Relaxed surfaces of Pd7B3 (P63mc)

Miller indices refer to the conventional cell with roughly a = 7.6 Å, c = 4.9 Å. A slab's termination, or an adsorbate's site, needn't be the most stable one. Unless it was free, the lattice is the bulk crystal's, which may come from another functional.

A (10-10) slab with B3Pd5 beyond the crystal's formula (24 B and 54 Pd atoms), relaxed in PBEsol:
78
Lattice="7.5796 0 0 0 9.6739 0 0 0 26.2137" pbc="T T F"
Pd 3.79 7.088 7.17
Pd 1.401 4.099 7.485
Pd 6.179 4.099 7.485
Pd 1.384 8.667 7.459
Pd 6.196 8.667 7.459
B 2.13 6.013 7.844
B 5.45 6.013 7.844
B 1.942 0.825 8.1
B 5.638 0.825 8.1
Pd 0 1.632 8.125
Pd 0 6.365 8.265
Pd 3.79 9.653 8.575
Pd 3.79 4.833 8.707
B 0 3.619 8.988
B 0 8.337 9.03
Pd 2.45 2.349 9.369
Pd 5.129 2.349 9.369
Pd 2.422 7.16 9.587
Pd 5.157 7.16 9.587
Pd 1.381 9.641 10.124
Pd 6.198 9.641 10.124
Pd 1.42 4.737 10.217
Pd 6.16 4.737 10.217
B 3.79 1.144 10.55
B 3.79 5.873 10.635
Pd 0 2.476 10.878
Pd 0 7.32 10.941
Pd 3.79 8.91 11.441
Pd 3.79 3.964 11.489
B 1.664 8.376 11.88
B 5.916 8.376 11.88
B 1.605 3.535 11.951
B 5.975 3.535 11.951
Pd 2.39 1.619 12.255
Pd 5.189 1.619 12.255
Pd 2.402 6.457 12.313
Pd 5.177 6.457 12.313
Pd 0 9.616 12.491
Pd 0 4.803 12.559
Pd 0 2.359 13.677
Pd 0 7.228 13.701
Pd 2.403 8.882 13.897
Pd 5.176 8.882 13.897
Pd 2.389 4.034 13.961
Pd 5.19 4.034 13.961
B 1.664 1.131 14.303
B 5.916 1.131 14.303
B 1.606 5.949 14.297
B 5.973 5.949 14.297
Pd 3.79 1.657 14.734
Pd 3.79 6.377 14.763
Pd 0 0.081 15.256
Pd 0 4.895 15.354
B 3.79 8.303 15.574
B 3.79 3.555 15.669
Pd 1.419 7.162 16.021
Pd 6.16 7.162 16.021
Pd 1.382 2.39 16.066
Pd 6.198 2.39 16.066
Pd 2.424 9.587 16.616
Pd 5.156 9.587 16.616
Pd 2.449 4.769 16.858
Pd 5.13 4.769 16.858
B 0 1.094 17.17
B 0 6.035 17.243
Pd 3.79 7.262 17.516
Pd 3.79 2.393 17.62
Pd 0 8.792 17.936
B 1.941 3.236 18.107
B 5.639 3.236 18.107
Pd 0 4.047 18.099
B 2.128 8.445 18.365
B 5.451 8.445 18.365
Pd 1.382 1.41 18.746
Pd 6.197 1.41 18.746
Pd 1.4 6.53 18.742
Pd 6.18 6.53 18.742
Pd 3.79 9.516 19.042

A (10-10) slab with BPd5 beyond the crystal's formula (22 B and 54 Pd atoms), relaxed in PBEsol:
76
Lattice="8.9914 0 0 3.7874 8.1549 0 0 0 26.2137" pbc="T T F"
Pd 2.068 4.013 7.169
Pd 1.488 0.342 7.439
Pd 5.635 2.632 7.506
Pd 8.242 3.945 7.522
Pd 3.264 6.587 7.539
B 9.937 2.347 7.754
B 4.024 3.918 7.893
Pd 8.049 1.347 8.235
Pd 5.595 5.273 8.221
B 10.715 7.744 8.207
Pd 9.643 6.073 8.622
Pd 3.195 2.058 8.706
B 7.011 3.105 8.986
B 4.818 7.12 8.965
Pd 7.099 7.369 9.263
Pd 5.612 0.575 9.464
Pd 9.806 3.282 9.63
Pd 3.105 4.741 9.629
Pd 7.62 4.84 10.14
Pd 11.698 7.411 10.138
Pd 1.275 0.7 10.233
Pd 5.249 3.208 10.206
B 8.793 6.907 10.442
B 2.642 2.899 10.631
Pd 7.652 2.09 10.908
Pd 5.105 6.171 10.908
Pd 3.67 1.306 11.493
Pd 10.007 5.491 11.466
B 8.499 3.865 11.847
B 3.109 6.152 11.838
B 5.732 2.088 11.947
B 5.839 7.961 11.997
Pd 6.116 0.057 12.288
Pd 10.143 2.634 12.324
Pd 3.508 4.145 12.308
Pd 7.53 6.745 12.257
Pd 6.455 4.038 12.507
Pd 3.791 8.077 12.54
Pd 7.701 1.972 13.689
Pd 5.163 6.077 13.693
Pd 8.853 4.681 13.888
Pd 11.203 6.177 13.903
Pd 2.455 0.599 13.977
Pd 4.799 2.128 13.95
B 6.997 0.044 14.308
B 9.763 1.807 14.304
B 4.406 4.168 14.283
B 7.197 5.891 14.334
Pd 8.677 7.489 14.726
Pd 2.358 3.343 14.768
Pd 8.96 0.053 15.318
Pd 6.351 4.09 15.288
B 10.326 4.971 15.571
B 4.052 0.997 15.748
Pd 6.487 1.231 16.042
Pd 8.936 2.706 16.017
Pd 3.927 5.275 16.015
Pd 6.232 6.778 16.092
Pd 8.483 5.296 16.587
Pd 10.765 6.777 16.61
Pd 2.159 1.253 16.813
Pd 4.397 2.749 16.843
B 8.323 1.032 17.221
B 5.663 4.812 17.218
Pd 10.872 4.076 17.518
Pd 8.289 8.085 17.575
Pd 6.904 3.276 17.983
Pd 4.219 7.495 18.029
B 6.313 7.792 18.034
B 8.794 4.164 18.35
B 11.628 6.008 18.358
Pd 6.987 0.43 18.669
Pd 9.276 2.146 18.716
Pd 6.782 5.932 18.706
Pd 4.265 4.786 18.759
Pd 9.638 5.967 19.028

A (10-10) slab with Pd6 beyond the crystal's formula (12 B and 34 Pd atoms), relaxed in PBEsol:
46
Lattice="4.837 0 0 0 7.5796 0 0 0 29.5963" pbc="T T F"
Pd 0.007 3.79 7.343
Pd 2.41 2.453 8.101
Pd 2.41 5.126 8.101
Pd 4.835 1.367 8.583
Pd 4.835 6.213 8.583
B 3.709 3.79 9.021
Pd 2.452 0 9.31
Pd 0.757 3.79 9.97
B 1.349 1.65 10.12
B 1.349 5.93 10.12
Pd 3.243 2.359 10.756
Pd 3.243 5.221 10.756
Pd 0.16 0 10.915
Pd 2.562 0 12.107
Pd 0.865 2.372 12.339
Pd 0.865 5.208 12.339
B 3.771 1.644 12.753
B 3.771 5.936 12.753
Pd 3.29 3.79 13.162
Pd 0.04 0 13.705
B 1.338 3.79 13.971
Pd 2.568 1.38 14.501
Pd 2.568 6.2 14.501
Pd 0.149 2.41 15.096
Pd 0.149 5.17 15.096
B 3.757 0 15.626
Pd 2.459 3.79 15.892
Pd 0.872 0 16.435
B 1.353 2.146 16.843
B 1.353 5.434 16.843
Pd 3.284 1.418 17.257
Pd 3.284 6.162 17.257
Pd 0.144 3.79 17.489
Pd 2.579 3.79 18.682
Pd 0.824 1.431 18.84
Pd 0.824 6.149 18.84
B 3.768 2.14 19.476
B 3.768 5.44 19.476
Pd 3.175 0 19.626
Pd 0.034 3.79 20.287
B 1.291 0 20.575
Pd 2.416 2.423 21.013
Pd 2.416 5.156 21.013
Pd 4.828 1.337 21.496
Pd 4.828 6.243 21.496
Pd 2.426 0 22.254

A (10-10) slab with BPd7 beyond the crystal's formula (22 B and 56 Pd atoms), relaxed in PBEsol:
78
Lattice="7.5796 0 0 0 9.6739 0 0 0 26.2137" pbc="T T F"
Pd 3.762 2.233 7.168
Pd 3.489 7.176 7.151
Pd 6.16 8.954 7.414
Pd 1.421 3.964 7.484
Pd 1.373 8.855 7.526
Pd 6.159 3.919 7.556
B 2.112 1.092 7.882
B 5.448 1.167 7.858
B 2.15 5.888 7.929
Pd 0.006 1.603 8.193
Pd 0.111 6.367 8.185
Pd 3.792 4.774 8.643
Pd 3.788 9.631 8.664
B 7.56 3.603 9.003
B 7.459 8.343 8.968
Pd 5.226 7.191 9.327
Pd 2.41 2.318 9.558
Pd 5.14 2.331 9.573
Pd 2.519 7.13 9.655
Pd 1.374 4.758 10.156
Pd 6.142 4.81 10.182
Pd 1.396 9.571 10.169
Pd 6.184 9.591 10.169
B 4.035 5.88 10.473
B 3.778 1.072 10.628
Pd 7.567 2.471 10.921
Pd 7.57 7.282 10.886
Pd 3.771 4.038 11.479
Pd 3.825 8.848 11.471
B 1.643 3.531 11.893
B 5.931 3.542 11.881
B 1.657 8.329 11.872
B 5.966 8.389 11.916
Pd 2.4 1.601 12.296
Pd 5.202 1.619 12.299
Pd 2.395 6.407 12.315
Pd 5.188 6.476 12.27
Pd 7.576 4.755 12.525
Pd 0.015 9.602 12.522
Pd 0.044 2.336 13.703
Pd 7.562 7.182 13.678
Pd 2.389 4.021 13.939
Pd 5.196 4.033 13.909
Pd 2.403 8.825 13.868
Pd 5.193 8.898 13.95
B 5.971 1.135 14.301
B 1.647 5.973 14.304
B 5.937 5.954 14.32
B 1.663 1.05 14.369
Pd 3.803 1.597 14.736
Pd 3.791 6.453 14.734
Pd 7.57 0.017 15.326
Pd 7.571 4.894 15.294
B 3.794 3.492 15.589
B 4.05 8.286 15.748
Pd 6.178 2.331 16.036
Pd 1.382 7.173 16.046
Pd 6.148 7.223 16.031
Pd 1.386 2.31 16.068
Pd 2.529 9.541 16.542
Pd 5.149 4.746 16.643
Pd 2.416 4.731 16.66
Pd 5.232 9.607 16.894
B 7.45 1.077 17.248
B 7.569 6.019 17.21
Pd 3.791 2.366 17.548
Pd 3.798 7.186 17.575
Pd 0.011 4.017 18.021
Pd 0.115 8.777 18.026
B 2.116 3.492 18.325
B 2.153 8.304 18.278
B 5.451 3.588 18.361
Pd 1.369 1.586 18.696
Pd 6.165 6.329 18.658
Pd 1.426 6.382 18.728
Pd 6.161 1.701 18.802
Pd 3.761 4.641 19.049
Pd 3.487 9.59 19.058

A (10-10) slab with Pd10 beyond the crystal's formula (24 B and 66 Pd atoms), relaxed in PBEsol:
90
Lattice="7.5796 0 0 0 9.6739 0 0 0 29.5963" pbc="T T F"
Pd 3.79 9.664 7.373
Pd 2.443 2.398 8.125
Pd 5.136 2.398 8.125
Pd 2.469 7.275 8.156
Pd 5.11 7.275 8.156
Pd 1.423 4.856 8.58
Pd 6.156 4.856 8.58
Pd 1.352 9.669 8.586
Pd 6.228 9.669 8.586
B 3.79 5.938 8.982
B 3.79 1.132 9.052
Pd 0 2.394 9.316
Pd 0 7.209 9.318
Pd 3.79 4.105 9.867
Pd 3.79 8.937 10.004
B 1.663 3.5 10.107
B 5.916 3.5 10.107
B 1.655 8.313 10.119
B 5.925 8.313 10.119
Pd 2.354 1.601 10.764
Pd 5.226 1.601 10.764
Pd 2.367 6.422 10.773
Pd 5.212 6.422 10.773
Pd 0 4.678 10.887
Pd 0 9.505 10.924
Pd 0 2.283 12.106
Pd 0 7.103 12.113
Pd 2.378 3.977 12.318
Pd 5.202 3.977 12.318
Pd 2.37 8.803 12.35
Pd 5.21 8.803 12.35
B 1.643 1.064 12.75
B 5.937 1.064 12.75
B 1.646 5.905 12.759
B 5.934 5.905 12.759
Pd 3.79 1.549 13.16
Pd 3.79 6.382 13.176
Pd 0 4.796 13.696
Pd 0 9.637 13.705
B 3.79 3.504 13.959
B 3.79 8.335 13.983
Pd 1.381 2.271 14.494
Pd 6.199 2.271 14.494
Pd 1.378 7.105 14.513
Pd 6.201 7.105 14.513
Pd 2.409 4.687 15.09
Pd 5.17 4.687 15.09
Pd 2.411 9.526 15.099
Pd 5.168 9.526 15.099
B 0 1.086 15.621
B 0 5.916 15.634
Pd 3.79 2.385 15.888
Pd 3.79 7.211 15.908
Pd 0 3.966 16.43
Pd 0 8.804 16.43
B 2.148 3.487 16.843
B 5.432 3.487 16.843
B 2.144 8.32 16.845
B 5.436 8.32 16.845
Pd 1.422 1.553 17.248
Pd 6.158 1.553 17.248
Pd 1.41 6.392 17.281
Pd 6.17 6.392 17.281
Pd 3.79 4.703 17.486
Pd 3.79 9.521 17.492
Pd 3.79 2.252 18.673
Pd 3.79 7.095 18.713
Pd 1.436 4.018 18.831
Pd 6.143 4.018 18.831
Pd 1.422 8.842 18.828
Pd 6.157 8.842 18.828
B 2.135 1.059 19.479
B 5.444 1.059 19.479
B 2.125 5.918 19.494
B 5.454 5.918 19.494
Pd 0 1.682 19.593
Pd 0 6.524 19.732
Pd 3.79 4.812 20.278
Pd 3.79 9.63 20.284
B 0 3.551 20.545
B 0 8.358 20.617
Pd 2.438 2.415 21.012
Pd 5.141 2.415 21.012
Pd 2.367 7.276 21.019
Pd 5.213 7.276 21.019
Pd 1.32 0.021 21.443
Pd 6.26 0.021 21.443
Pd 1.347 4.817 21.471
Pd 6.233 4.817 21.471
Pd 0 2.41 22.224

A (10-10) slab with Pd4 beyond the crystal's formula (18 B and 46 Pd atoms), relaxed in PBEsol:
64
Lattice="4.837 0 0 0 15.1592 0 0 0 25.7861" pbc="T T F"
Pd 0.941 1.37 7.278
Pd 0.941 13.789 7.278
Pd 3.317 0 8.011
B 4.019 2.016 7.974
B 4.019 13.144 7.974
Pd 0.012 3.801 8.599
Pd 0.012 11.358 8.599
B 1.356 0 8.84
Pd 2.499 2.437 9.255
Pd 2.499 12.722 9.255
Pd 2.386 5.114 9.43
Pd 2.386 10.045 9.43
Pd 4.801 6.196 9.924
Pd 4.801 8.963 9.924
Pd 0.072 1.378 9.985
Pd 0.072 13.781 9.985
B 3.71 3.844 10.39
B 3.71 11.315 10.39
Pd 2.403 7.58 10.62
Pd 2.393 0 10.745
Pd 0.779 3.766 11.299
Pd 0.779 11.393 11.299
B 1.307 5.936 11.471
B 1.307 9.224 11.471
B 1.32 1.641 11.733
B 1.32 13.518 11.733
Pd 3.231 2.389 12.08
Pd 3.2 5.22 12.085
Pd 3.2 9.939 12.085
Pd 3.231 12.77 12.08
Pd 0.119 7.58 12.252
Pd 0.097 0 12.353
Pd 2.516 7.58 13.433
Pd 2.537 0 13.534
Pd 0.782 2.359 13.701
Pd 0.812 5.191 13.706
Pd 0.812 9.968 13.706
Pd 0.782 12.8 13.701
B 3.739 5.939 14.053
B 3.739 9.221 14.053
B 3.725 1.644 14.315
B 3.725 13.515 14.315
Pd 3.198 3.813 14.487
Pd 3.198 11.346 14.487
Pd 4.811 7.58 15.041
Pd 4.822 0 15.166
B 1.291 3.735 15.396
B 1.291 11.424 15.396
Pd 2.49 6.202 15.801
Pd 2.49 8.958 15.801
Pd 2.382 1.383 15.862
Pd 2.382 13.776 15.862
Pd 4.805 2.466 16.357
Pd 4.805 12.694 16.357
Pd 0.081 5.142 16.532
Pd 0.081 10.017 16.532
B 3.774 7.58 16.946
Pd 2.431 3.779 17.187
Pd 2.431 11.38 17.187
B 1.6 5.564 17.812
Pd 0.898 7.58 17.775
B 1.6 9.595 17.812
Pd 3.36 6.209 18.508
Pd 3.36 8.95 18.508

A (10-10) slab with Pd2 beyond the crystal's formula (24 B and 58 Pd atoms), relaxed in PBEsol:
82
Lattice="7.5796 0 0 0 9.6739 0 0 0 29.0303" pbc="T T F"
Pd 5.264 6.511 7.446
Pd 0.163 7.096 8.522
Pd 7.579 2.222 8.554
Pd 5.179 8.881 8.844
Pd 2.369 3.983 8.882
Pd 5.189 3.986 8.871
Pd 2.386 8.871 8.875
B 5.912 1.11 9.249
B 6.014 5.91 9.151
B 1.66 1.107 9.258
B 1.665 5.91 9.3
Pd 3.786 1.599 9.579
Pd 3.691 6.431 9.603
Pd 7.574 9.619 10.049
Pd 7.577 4.778 10.068
B 3.79 3.587 10.399
B 3.797 8.418 10.389
Pd 1.357 2.318 10.945
Pd 6.203 2.321 10.939
Pd 6.189 7.142 10.856
Pd 1.333 7.159 10.995
Pd 2.389 4.755 11.579
Pd 5.186 4.761 11.586
Pd 2.389 9.593 11.569
Pd 5.184 9.586 11.563
B 7.568 1.065 12.007
B 7.519 5.9 12.004
Pd 3.782 2.457 12.313
Pd 3.794 7.294 12.304
Pd 7.575 4.01 12.901
Pd 7.559 8.846 12.877
B 2.145 3.519 13.303
B 5.416 3.523 13.299
B 2.137 8.353 13.283
B 5.414 8.377 13.306
Pd 1.386 1.597 13.701
Pd 6.168 1.602 13.696
Pd 1.39 6.432 13.706
Pd 6.171 6.454 13.693
Pd 3.781 4.757 13.938
Pd 3.777 9.596 13.934
Pd 3.769 2.338 15.101
Pd 3.788 7.178 15.087
Pd 1.388 4.02 15.339
Pd 6.17 4.022 15.329
Pd 1.387 8.846 15.312
Pd 6.169 8.87 15.341
B 2.139 1.087 15.748
B 5.411 1.122 15.719
B 2.143 5.947 15.726
B 5.417 5.942 15.733
Pd 7.566 1.59 16.141
Pd 7.569 6.428 16.138
Pd 3.796 0.035 16.724
Pd 3.78 4.878 16.717
B 7.564 3.481 17.022
B 7.522 8.319 17.026
Pd 2.388 7.175 17.449
Pd 5.182 7.18 17.449
Pd 2.39 2.336 17.463
Pd 5.188 2.327 17.461
Pd 1.333 9.578 18.03
Pd 1.355 4.736 18.087
Pd 6.199 4.738 18.088
Pd 6.192 9.56 18.176
B 3.801 1.162 18.639
B 3.786 6.005 18.632
Pd 7.573 2.362 18.976
Pd 7.577 7.195 18.965
Pd 3.785 4.015 19.448
Pd 3.692 8.85 19.427
B 1.666 8.33 19.728
B 1.659 3.521 19.77
B 5.911 3.53 19.78
B 6.013 8.325 19.878
Pd 2.368 6.403 20.149
Pd 2.386 1.612 20.154
Pd 5.179 1.627 20.186
Pd 5.189 6.4 20.159
Pd 7.577 4.637 20.475
Pd 0.165 9.514 20.506
Pd 5.265 8.93 21.582

A (10-10) slab with Pd8 beyond the crystal's formula (24 B and 64 Pd atoms), relaxed in PBEsol:
88
Lattice="4.837 0 0 0 15.1592 0 0 0 29.5963" pbc="T T F"
Pd 4.796 11.353 7.377
Pd 2.356 10.005 8.115
Pd 2.39 12.713 8.111
Pd 2.587 2.796 8.224
Pd 4.772 8.845 8.523
Pd 4.823 13.863 8.521
Pd 0.095 1.524 8.636
Pd 4.739 5.919 8.669
B 3.935 3.955 9.069
B 3.666 11.353 9.05
Pd 2.478 0.093 9.261
Pd 2.377 7.483 9.288
Pd 0.864 3.781 10.019
B 1.327 9.198 10.018
Pd 0.732 11.375 9.967
B 1.382 13.547 10.001
B 1.406 1.651 10.217
B 1.28 5.941 10.238
Pd 3.189 5.186 10.744
Pd 3.207 9.924 10.728
Pd 3.234 12.82 10.733
Pd 3.312 2.374 10.809
Pd 0.104 7.582 10.879
Pd 0.189 15.138 10.893
Pd 2.576 0 12.095
Pd 2.519 7.57 12.088
Pd 0.839 9.953 12.316
Pd 0.86 12.78 12.336
Pd 0.884 2.358 12.375
Pd 0.832 5.206 12.361
B 3.736 5.942 12.749
B 3.748 9.221 12.718
B 3.772 13.516 12.743
B 3.767 1.648 12.779
Pd 3.275 11.372 13.139
Pd 3.278 3.798 13.186
Pd 0.014 7.584 13.681
Pd 0.034 15.154 13.709
B 1.33 3.781 14.006
B 1.322 11.373 13.954
Pd 2.558 1.374 14.515
Pd 2.543 6.202 14.495
Pd 2.553 8.968 14.47
Pd 2.562 13.779 14.49
Pd 0.135 2.402 15.126
Pd 0.124 5.168 15.101
Pd 0.14 9.995 15.081
Pd 0.144 12.749 15.106
B 3.749 7.588 15.59
B 3.741 15.155 15.642
Pd 2.433 3.786 15.916
Pd 2.452 11.374 15.887
Pd 0.86 7.571 16.41
Pd 0.857 15.157 16.457
B 1.318 5.427 16.847
B 1.349 9.722 16.818
B 1.33 2.148 16.878
B 1.353 13.012 16.854
Pd 3.25 6.164 17.235
Pd 3.303 9.012 17.221
Pd 3.258 1.416 17.28
Pd 3.278 13.748 17.261
Pd 0.101 3.799 17.508
Pd 0.157 11.369 17.501
Pd 2.523 3.787 18.718
Pd 2.608 11.39 18.704
Pd 0.894 8.995 18.788
Pd 0.788 1.445 18.868
Pd 0.77 6.183 18.853
Pd 0.816 13.709 18.863
B 3.699 5.428 19.358
B 3.824 9.718 19.379
B 3.745 2.172 19.578
Pd 3.283 7.588 19.577
B 3.8 12.982 19.595
Pd 3.151 15.153 19.629
Pd 4.795 3.886 20.309
Pd 0.06 11.276 20.336
B 1.247 0.017 20.546
B 1.516 7.414 20.528
Pd 2.321 5.45 20.927
Pd 2.514 9.845 20.96
Pd 2.354 2.524 21.073
Pd 2.404 12.666 21.075
Pd 0.168 8.574 21.372
Pd 4.775 1.365 21.481
Pd 4.809 13.816 21.486
Pd 2.378 0.017 22.219

A (10-10) slab with BPd11 beyond the crystal's formula (16 B and 46 Pd atoms), relaxed in PBEsol:
62
Lattice="4.837 0 0 0 15.1592 0 0 0 25.7861" pbc="T T F"
Pd 0.943 1.305 7.328
Pd 0.792 13.708 7.389
Pd 3.326 0.008 8.035
B 4.003 1.96 8.018
Pd 0.015 3.765 8.599
Pd 0.046 11.344 8.628
B 1.355 15.001 8.836
Pd 2.5 2.446 9.297
Pd 2.476 12.75 9.297
Pd 2.4 5.121 9.431
Pd 2.444 10.074 9.435
Pd 4.818 6.186 9.916
Pd 0.017 8.954 9.916
Pd 0.086 1.331 9.986
Pd 0.063 13.724 10.018
B 3.747 11.448 10.331
B 3.723 3.854 10.391
Pd 2.438 7.589 10.63
Pd 2.411 15.15 10.749
Pd 0.789 3.765 11.294
Pd 0.793 11.373 11.312
B 1.335 5.932 11.459
B 1.33 9.228 11.481
B 1.341 1.642 11.715
B 1.3 13.505 11.732
Pd 3.252 2.388 12.088
Pd 3.223 5.222 12.089
Pd 3.234 9.947 12.071
Pd 3.229 12.793 12.108
Pd 0.141 7.564 12.243
Pd 0.118 0 12.361
Pd 2.536 7.579 13.426
Pd 2.559 0.016 13.543
Pd 0.805 2.358 13.697
Pd 0.833 5.191 13.698
Pd 0.811 9.946 13.679
Pd 0.816 12.792 13.715
B 3.76 5.937 14.071
B 3.719 9.233 14.054
B 3.753 1.647 14.327
B 3.748 13.51 14.305
Pd 3.207 3.815 14.492
Pd 3.211 11.365 14.474
Pd 4.829 7.589 15.037
Pd 0.019 15.15 15.156
B 1.305 3.726 15.395
B 1.328 11.291 15.455
Pd 2.505 6.248 15.8
Pd 2.482 9.015 15.768
Pd 2.4 1.394 15.87
Pd 2.435 13.784 15.87
Pd 4.818 2.458 16.355
Pd 0.026 12.664 16.351
Pd 0.081 5.134 16.49
Pd 0.057 9.989 16.489
B 3.773 7.738 16.95
Pd 2.433 3.814 17.188
Pd 2.464 11.395 17.158
B 1.585 5.62 17.768
Pd 0.908 7.572 17.751
Pd 3.211 9.031 18.398
Pd 3.361 6.274 18.458

A (10-10) slab with Pd4 beyond the crystal's formula (12 B and 32 Pd atoms), relaxed in PBEsol:
44
Lattice="4.837 0 0 0 7.5796 0 0 0 28.0055" pbc="T T F"
Pd 2.43 2.455 7.387
Pd 2.43 5.124 7.387
Pd 4.828 1.397 7.795
Pd 4.828 6.182 7.795
B 3.717 3.79 8.231
Pd 2.454 0 8.54
Pd 0.71 3.79 9.097
B 1.349 1.669 9.32
B 1.349 5.911 9.32
Pd 3.249 2.361 9.987
Pd 3.249 5.218 9.987
Pd 0.163 0 10.109
Pd 2.558 0 11.321
Pd 0.866 2.378 11.528
Pd 0.866 5.202 11.528
B 3.772 1.644 11.963
B 3.772 5.936 11.963
Pd 3.289 3.79 12.379
Pd 0.037 0 12.902
B 1.334 3.79 13.171
Pd 2.567 1.378 13.713
Pd 2.567 6.201 13.713
Pd 0.148 2.411 14.292
Pd 0.148 5.168 14.292
B 3.752 0 14.834
Pd 2.456 3.79 15.104
Pd 0.871 0 15.627
B 1.354 2.146 16.042
B 1.354 5.434 16.042
Pd 3.285 1.412 16.478
Pd 3.285 6.167 16.478
Pd 0.139 3.79 16.685
Pd 2.581 3.79 17.896
Pd 0.831 1.429 18.018
Pd 0.831 6.151 18.018
B 3.767 2.121 18.686
B 3.767 5.458 18.686
Pd 3.129 0 18.908
Pd 0.036 3.79 19.466
B 1.299 0 19.775
Pd 2.41 2.392 20.21
Pd 2.41 5.187 20.21
Pd 0.012 1.334 20.619
Pd 0.012 6.245 20.619

A (10-10) slab with BPd13 beyond the crystal's formula (22 B and 62 Pd atoms), relaxed in PBEsol:
84
Lattice="4.837 0 0 0 15.1592 0 0 0 29.5963" pbc="T T F"
Pd 4.819 11.373 7.388
Pd 2.395 10.017 8.13
Pd 2.396 12.728 8.136
Pd 4.82 8.888 8.56
Pd 4.823 13.852 8.573
Pd 0.042 1.506 8.684
Pd 0.041 6.07 8.675
B 3.688 11.374 9.06
Pd 2.457 0.08 9.342
Pd 2.458 7.498 9.323
Pd 0.806 3.788 9.976
Pd 0.751 11.37 9.981
B 1.374 9.19 10.054
B 1.37 13.55 10.076
B 1.329 1.707 10.224
B 1.333 5.87 10.209
Pd 3.248 5.19 10.743
Pd 3.238 9.927 10.75
Pd 3.249 2.382 10.754
Pd 3.238 12.815 10.758
Pd 0.15 7.583 10.904
Pd 0.146 15.155 10.919
Pd 2.547 7.589 12.101
Pd 2.545 15.146 12.128
Pd 0.848 5.207 12.348
Pd 0.853 9.951 12.332
Pd 0.853 12.786 12.337
Pd 0.849 2.371 12.355
B 3.723 1.658 12.711
B 3.723 5.923 12.691
B 3.767 9.217 12.749
B 3.768 13.518 12.77
Pd 3.273 11.368 13.149
Pd 3.283 3.79 13.182
Pd 0.021 0.012 13.71
Pd 0.03 7.567 13.686
B 1.332 3.798 13.99
B 1.319 11.36 13.96
Pd 2.556 1.392 14.504
Pd 2.562 6.188 14.48
Pd 2.559 8.956 14.487
Pd 2.554 13.784 14.515
Pd 0.141 2.414 15.109
Pd 0.144 5.182 15.116
Pd 0.138 9.977 15.092
Pd 0.136 12.745 15.081
B 3.738 0.01 15.637
B 3.751 7.572 15.606
Pd 2.449 3.802 15.91
Pd 2.439 11.357 15.887
Pd 0.854 0.001 16.447
Pd 0.865 7.579 16.414
B 1.349 2.152 16.847
B 1.349 13.01 16.826
B 1.304 5.447 16.906
B 1.305 9.712 16.885
Pd 3.267 6.162 17.248
Pd 3.268 8.999 17.241
Pd 3.272 1.419 17.264
Pd 3.271 13.742 17.259
Pd 0.129 3.78 17.495
Pd 0.126 11.382 17.469
Pd 2.568 3.786 18.692
Pd 2.565 11.373 18.678
Pd 0.819 1.442 18.847
Pd 0.831 8.987 18.842
Pd 0.82 13.713 18.838
Pd 0.829 6.18 18.853
B 3.751 5.499 19.387
B 3.748 9.663 19.372
B 3.793 2.18 19.542
B 3.789 12.978 19.52
Pd 3.17 -0.001 19.615
Pd 3.225 7.581 19.62
Pd 0.039 3.871 20.274
Pd 0.038 11.29 20.254
B 1.269 15.155 20.536
Pd 2.459 5.3 20.922
Pd 2.46 9.863 20.912
Pd 2.401 2.481 21.036
Pd 2.404 12.676 21.023
Pd 4.813 1.352 21.466
Pd 4.814 13.801 21.46
Pd 2.4 15.156 22.209

A (10-10) slab with B3Pd5 beyond the crystal's formula (12 B and 26 Pd atoms), relaxed in PBEsol:
38
Lattice="4.837 0 0 0 7.5796 0 0 0 25.7861" pbc="T T F"
Pd 0.903 1.372 7.239
Pd 0.903 6.207 7.239
B 3.959 1.981 7.913
B 3.959 5.598 7.913
Pd 3.259 0 7.994
Pd 4.836 3.79 8.456
B 1.276 0 8.793
Pd 2.469 2.449 9.225
Pd 2.469 5.13 9.225
Pd 0.03 1.399 9.963
Pd 0.03 6.18 9.963
B 3.723 3.79 10.38
Pd 2.322 0 10.689
Pd 0.806 3.79 11.257
B 1.282 1.637 11.714
B 1.282 5.942 11.714
Pd 3.195 2.399 12.058
Pd 3.195 5.181 12.058
Pd 0.029 0 12.315
Pd 2.448 0 13.471
Pd 0.777 2.399 13.728
Pd 0.777 5.181 13.728
B 3.701 1.637 14.073
B 3.701 5.942 14.073
Pd 3.225 3.79 14.529
Pd 4.741 0 15.097
B 1.305 3.79 15.406
Pd 2.449 1.399 15.823
Pd 2.449 6.18 15.823
Pd 0.05 2.449 16.561
Pd 0.05 5.13 16.561
B 3.694 0 16.993
Pd 2.417 3.79 17.33
Pd 0.841 0 17.792
B 1.541 1.981 17.873
B 1.541 5.598 17.873
Pd 3.322 1.372 18.547
Pd 3.322 6.207 18.547
